Relaxed crystal structures

Sc3NbN4 (P63/mmc), relaxed in r2SCAN:
{"group": "P6_3/mmc", "cell": {"a": 3.121, "c": 20.932}, "sites": [["Sc", "2a", 0, 0, 0], ["Sc", "4f", "2/3", "1/3", 0.1248], ["Nb", "2c", "1/3", "2/3", 0.25], ["N", "4f", "1/3", "2/3", 0.0625], ["N", "4e", 0, 0, 0.1867]]}

SrTh3N4 (R-3m), relaxed in r2SCAN:
{"group": "R-3m", "cell": {"a": 3.687, "c": 36.179}, "sites": [["Sr", "3a", 0, 0, 0], ["Th", "3b", 0, 0, 0.5], ["Th", "6c", 0, 0, 0.2494], ["N", "6c", 0, 0, 0.1243], ["N", "6c", 0, 0, 0.3822]]}

CeY3N4 (Pm-3m), relaxed in r2SCAN:
{"group": "Pm-3m", "cell": {"a": 4.941}, "sites": [["Ce", "1a", 0, 0, 0], ["Y", "3c", 0, 0.5, 0.5], ["N", "1b", 0.5, 0.5, 0.5], ["N", "3d", 0.5, 0, 0]]}
